Relaxed surfaces of Ti8NC7 (Fm-3m)

Miller indices refer to the conventional cell with roughly a = 8.6 Å. A slab's termination, or an adsorbate's site, needn't be the most stable one. Unless it was free, the lattice is the bulk crystal's, which may come from another functional.

A (100) slab (14 C, 2 N and 16 Ti atoms), relaxed in RPBE with the first 16 atoms held:
32
Lattice="6.1491 0 0 0 6.1491 0 0 0 21.2239" pbc="T T F"
C 3.075 0 6.048
C 0 3.075 6.048
N 0 0 6.099
C 3.075 3.075 6.06
Ti 1.534 1.534 6.188
Ti 4.615 1.534 6.188
Ti 1.534 4.615 6.188
Ti 4.615 4.615 6.188
Ti 0 0 8.276
Ti 3.075 0 8.274
C 1.537 1.537 8.274
C 4.612 1.537 8.274
Ti 0 3.075 8.274
Ti 3.075 3.075 8.272
C 1.537 4.612 8.274
C 4.612 4.612 8.274
C 0 0 10.447
C 3.075 0 10.444
Ti 1.532 1.532 10.425
Ti 4.617 1.532 10.425
C 0 3.075 10.444
Ti 1.532 4.617 10.425
Ti 4.617 4.617 10.425
N 3.075 3.075 10.453
Ti 0 0 12.534
Ti 3.075 0 12.534
Ti 0 3.075 12.534
Ti 3.075 3.075 12.496
C 1.541 1.541 12.652
C 4.608 1.541 12.652
C 1.541 4.608 12.652
C 4.608 4.608 12.652

A (100) slab with H added as an adsorbate (14 C, 1 H, 2 N and 16 Ti atoms), relaxed in RPBE with the first 16 atoms held:
33
Lattice="6.1491 0 0 0 6.1491 0 0 0 21.2239" pbc="T T F"
C 3.075 0 6.048
C 0 3.075 6.048
N 0 0 6.099
C 3.075 3.075 6.06
Ti 1.534 1.534 6.188
Ti 4.615 1.534 6.188
Ti 1.534 4.615 6.188
Ti 4.615 4.615 6.188
Ti 0 0 8.276
Ti 3.075 0 8.274
C 1.537 1.537 8.274
C 4.612 1.537 8.274
Ti 0 3.075 8.274
Ti 3.075 3.075 8.272
C 1.537 4.612 8.274
C 4.612 4.612 8.274
Ti 1.53 1.529 10.425
Ti 4.617 1.532 10.42
Ti 1.532 4.616 10.42
Ti 4.618 4.617 10.4
C 0.002 0.002 10.452
C 3.072 0.002 10.451
C 0.002 3.072 10.451
N 3.073 3.073 10.459
Ti 3.103 3.103 12.478
Ti 6.124 3.098 12.517
Ti 3.098 6.124 12.517
Ti 6.123 6.123 12.519
C 4.608 1.541 12.647
C 1.541 4.608 12.647
C 4.607 4.608 12.649
C 1.538 1.538 12.712
H 1.556 1.54 13.837

A (100) slab with H added as an adsorbate (14 C, 1 H, 2 N and 16 Ti atoms), relaxed in RPBE with the first 16 atoms held:
33
Lattice="6.1491 0 0 0 6.1491 0 0 0 21.2239" pbc="T T F"
C 1.541 1.541 6.062
C 4.608 1.541 6.062
C 1.541 4.608 6.062
C 4.608 4.608 6.062
Ti 0 0 6.185
Ti 3.075 0 6.181
Ti 0 3.075 6.181
Ti 3.075 3.075 6.217
C 0 0 8.276
C 3.075 0 8.276
Ti 1.536 1.536 8.276
Ti 4.613 1.536 8.276
C 0 3.075 8.276
N 3.075 3.075 8.276
Ti 1.536 4.613 8.276
Ti 4.613 4.613 8.276
Ti 0 0.001 10.418
Ti 3.075 0 10.397
Ti 0 3.075 10.42
Ti 3.075 3.075 10.419
C 1.536 1.541 10.456
C 4.613 1.541 10.456
C 1.536 4.609 10.456
C 4.613 4.609 10.456
Ti 1.563 1.509 12.507
Ti 4.586 1.509 12.507
Ti 1.564 4.641 12.507
Ti 4.585 4.641 12.507
N 0 0.002 12.615
C 3.075 3.076 12.65
C 3.075 0 12.673
C 0 3.075 12.755
H 0 3.078 13.881

A (100) slab with N added as an adsorbate (14 C, 3 N and 16 Ti atoms), relaxed in RPBE with the first 16 atoms held:
33
Lattice="6.1491 0 0 0 6.1491 0 0 0 21.2239" pbc="T T F"
C 3.075 0 6.048
C 0 3.075 6.048
N 0 0 6.099
C 3.075 3.075 6.06
Ti 1.534 1.534 6.188
Ti 4.615 1.534 6.188
Ti 1.534 4.615 6.188
Ti 4.615 4.615 6.188
Ti 0 0 8.276
Ti 3.075 0 8.274
C 1.537 1.537 8.274
C 4.612 1.537 8.274
Ti 0 3.075 8.274
Ti 3.075 3.075 8.272
C 1.537 4.612 8.274
C 4.612 4.612 8.274
Ti 1.528 1.532 10.437
Ti 4.64 1.529 10.428
C 0 3.076 10.444
Ti 1.516 4.62 10.396
Ti 4.62 4.617 10.42
C 3.076 6.147 10.447
C 6.148 6.146 10.445
N 3.078 3.077 10.453
Ti 3.023 3.129 12.464
Ti 3.03 6.098 12.514
C 1.633 1.545 12.616
Ti 0.026 3.119 12.567
C 4.627 4.607 12.632
Ti 0.024 6.101 12.569
C 4.583 1.542 12.741
C 1.544 4.609 12.666
N 5.382 1.532 13.766

A (100) slab with N added as an adsorbate (14 C, 3 N and 16 Ti atoms), relaxed in RPBE with the first 16 atoms held:
33
Lattice="6.1491 0 0 0 6.1491 0 0 0 21.2239" pbc="T T F"
C 1.541 1.541 6.062
C 4.608 1.541 6.062
C 1.541 4.608 6.062
C 4.608 4.608 6.062
Ti 0 0 6.185
Ti 3.075 0 6.181
Ti 0 3.075 6.181
Ti 3.075 3.075 6.217
C 0 0 8.276
C 3.075 0 8.276
Ti 1.536 1.536 8.276
Ti 4.613 1.536 8.276
C 0 3.075 8.276
N 3.075 3.075 8.276
Ti 1.536 4.613 8.276
Ti 4.613 4.613 8.276
Ti 3.09 0 10.396
Ti 6.147 0 10.416
C 1.534 1.537 10.448
C 4.613 1.534 10.447
Ti 3.079 3.074 10.439
Ti 6.126 3.075 10.423
C 1.534 4.612 10.448
C 4.613 4.615 10.447
Ti 1.584 1.489 12.5
Ti 1.584 4.66 12.5
N 6.131 0 12.623
Ti 4.587 1.486 12.564
C 2.988 3.074 12.616
Ti 4.587 4.663 12.564
C 3.076 0 12.674
C 0.036 3.075 12.792
N 5.339 3.074 13.786

A (100) slab with N added as an adsorbate (14 C, 3 N and 16 Ti atoms), relaxed in RPBE with the first 16 atoms held:
33
Lattice="6.1491 0 0 0 6.1491 0 0 0 21.2239" pbc="T T F"
C 1.541 1.541 6.062
C 4.608 1.541 6.062
C 1.541 4.608 6.062
C 4.608 4.608 6.062
Ti 0 0 6.185
Ti 3.075 0 6.181
Ti 0 3.075 6.181
Ti 3.075 3.075 6.217
C 0 0 8.276
C 3.075 0 8.276
Ti 1.536 1.536 8.276
Ti 4.613 1.536 8.276
C 0 3.075 8.276
N 3.075 3.075 8.276
Ti 1.536 4.613 8.276
Ti 4.613 4.613 8.276
Ti 0 0.003 10.442
Ti 3.075 0.014 10.4
Ti 0 3.055 10.389
Ti 3.075 3.072 10.424
C 1.537 4.604 10.447
C 4.612 4.604 10.447
C 1.538 1.546 10.453
C 4.611 1.546 10.453
Ti 1.574 4.673 12.506
Ti 4.575 4.673 12.506
Ti 1.593 1.513 12.576
Ti 4.556 1.513 12.576
C 3.075 3.072 12.649
N 0 6.056 12.562
C 3.075 0.009 12.687
C 0 3.141 12.946
N 0 2.208 13.831
